Relaxed structures from a DFT study of Ag at the coincidence interface of Cu(111) with Si-terminated 3C-SiC(111)

They can include metastable forms and reference structures, such as a clean host or a free molecule. Learned potentials proposed many of the starting structures, and made any amorphous part.

A slab (C36Cu91Si36, net moment 6.5 μB), relaxed in r2SCAN with the first 31 atoms held:
163
Lattice="8.8487 2.1895 0 -6.3205 6.5684 0 0 0 35.41" pbc="T T F"
Si -2.102 2.193 14.074
Si 0.854 2.906 14.081
Si 3.801 3.646 14.077
Si -4.214 4.379 14.081
Si -1.255 5.105 14.096
Si 1.691 5.828 14.074
Si -6.311 6.565 14.053
Si -3.354 7.295 14.074
Si -0.404 8.031 14.081
C 4.23 1.941 14.643
C 2.111 4.127 14.643
C 5.064 4.869 14.643
C 1.278 1.195 14.693
C 7.186 2.686 14.693
C -0.829 3.401 14.708
C -2.944 5.589 14.708
C 0.008 6.327 14.708
C 2.941 7.057 14.693
Cu -1.25 2.238 16.516
Cu -0.014 4.308 16.505
Cu -2.566 4.429 16.505
Cu -3.741 6.535 16.516
Cu 1.226 6.544 16.516
Cu -6.311 6.565 16.517
Cu -1.185 6.579 16.505
Cu 1.317 2.078 16.568
Cu 3.895 2.175 16.596
Cu 6.401 2.278 16.568
Cu 2.481 4.3 16.596
Cu 5.029 4.463 16.596
Cu 3.686 6.581 16.568
Si -2.099 2.188 6.505
Si 0.852 2.918 6.506
Si 3.802 3.646 6.503
Si -4.202 4.375 6.506
Si -1.255 5.105 6.501
Si 1.694 5.833 6.505
Si -6.311 6.565 6.502
Si -3.359 7.295 6.505
Si -0.413 8.023 6.506
C 1.274 1.213 7.109
C 4.223 1.943 7.118
C 7.172 2.672 7.109
C -0.834 3.403 7.114
C 2.116 4.132 7.118
C 5.066 4.862 7.118
C -2.939 5.592 7.114
C 0.009 6.321 7.114
C 2.959 7.051 7.109
Si 1.274 1.213 9.018
Si 4.224 1.943 9.024
Si 7.172 2.673 9.018
Si -0.834 3.403 9.023
Si 2.116 4.131 9.024
Si 5.065 4.863 9.024
Si -2.939 5.592 9.023
Si 0.009 6.32 9.023
Si 2.959 7.051 9.018
C -0.412 1.699 9.636
C 2.537 2.427 9.643
C 5.489 3.159 9.643
C -2.519 3.891 9.647
C 0.429 4.618 9.647
C 3.379 5.35 9.643
C -4.626 6.079 9.636
C -1.674 6.807 9.647
C 1.274 7.538 9.636
Si -0.412 1.7 11.539
Si 2.538 2.428 11.547
Si 5.488 3.161 11.547
Si 3.378 5.349 11.547
Si -4.625 6.078 11.538
Si 1.272 7.538 11.538
Si -2.52 3.892 11.553
Si 0.429 4.616 11.553
Si -1.673 6.808 11.553
C -2.092 2.188 12.164
C 0.85 2.909 12.166
C 3.801 3.646 12.157
C -4.209 4.381 12.166
C -1.255 5.105 12.182
C 1.69 5.839 12.164
C -6.311 6.565 12.154
C -3.363 7.289 12.164
C -0.405 8.026 12.166
Cu -0.008 1.451 18.612
Cu 2.555 1.458 18.62
Cu 5.098 1.455 18.613
Cu -1.278 3.65 18.587
Cu 1.256 3.618 18.613
Cu 3.802 3.645 18.629
Cu 6.32 3.661 18.621
Cu 0.018 5.814 18.587
Cu 2.531 5.818 18.621
Cu -5.043 5.853 18.612
Cu -2.505 5.855 18.586
Cu 5.051 5.864 18.614
Cu 1.288 8.012 18.612
Cu 1.27 0.727 20.68
Cu -2.525 2.92 20.675
Cu -0.004 2.911 20.672
Cu 2.532 2.913 20.686
Cu 5.068 2.912 20.688
Cu 7.591 2.911 20.681
Cu -3.783 5.115 20.673
Cu -1.257 5.105 20.66
Cu 1.268 5.096 20.674
Cu 3.801 5.107 20.688
Cu -2.513 7.295 20.674
Cu 0.017 7.286 20.673
Cu 2.539 7.292 20.681
Cu -1.264 2.182 22.739
Cu 1.263 2.182 22.741
Cu 3.796 2.182 22.74
Cu 6.327 2.179 22.741
Cu -2.525 4.375 22.735
Cu -0.001 4.37 22.735
Cu 2.53 4.372 22.74
Cu 5.061 4.373 22.74
Cu -3.786 6.564 22.739
Cu -1.258 6.56 22.736
Cu 1.269 6.557 22.739
Cu 3.798 6.564 22.741
Cu 2.532 8.749 22.744
Cu -0.002 1.455 24.804
Cu 2.527 1.456 24.803
Cu 5.056 1.454 24.805
Cu -1.266 3.644 24.803
Cu 1.263 3.645 24.804
Cu 3.792 3.644 24.803
Cu 6.319 3.643 24.804
Cu -5.055 5.835 24.805
Cu -2.527 5.835 24.803
Cu 0 5.833 24.805
Cu 2.529 5.834 24.805
Cu 5.056 5.834 24.804
Cu 1.264 8.021 24.806
Cu 1.259 0.721 26.86
Cu -2.533 2.908 26.861
Cu -0.005 2.909 26.86
Cu 2.524 2.908 26.861
Cu 5.052 2.908 26.862
Cu 7.579 2.907 26.861
Cu -3.795 5.098 26.861
Cu -1.268 5.097 26.861
Cu 1.261 5.098 26.862
Cu 3.789 5.098 26.862
Cu -2.532 7.287 26.861
Cu -0.004 7.286 26.862
Cu 2.526 7.288 26.862
Cu -1.268 2.177 28.902
Cu 1.259 2.178 28.901
Cu 3.788 2.177 28.904
Cu 6.316 2.176 28.904
Cu -2.532 4.366 28.904
Cu -0.003 4.367 28.904
Cu 2.525 4.367 28.904
Cu 5.053 4.366 28.904
Cu -3.797 6.556 28.902
Cu -1.268 6.556 28.904
Cu 1.261 6.556 28.904
Cu 3.789 6.556 28.904
Cu 2.523 8.746 28.902
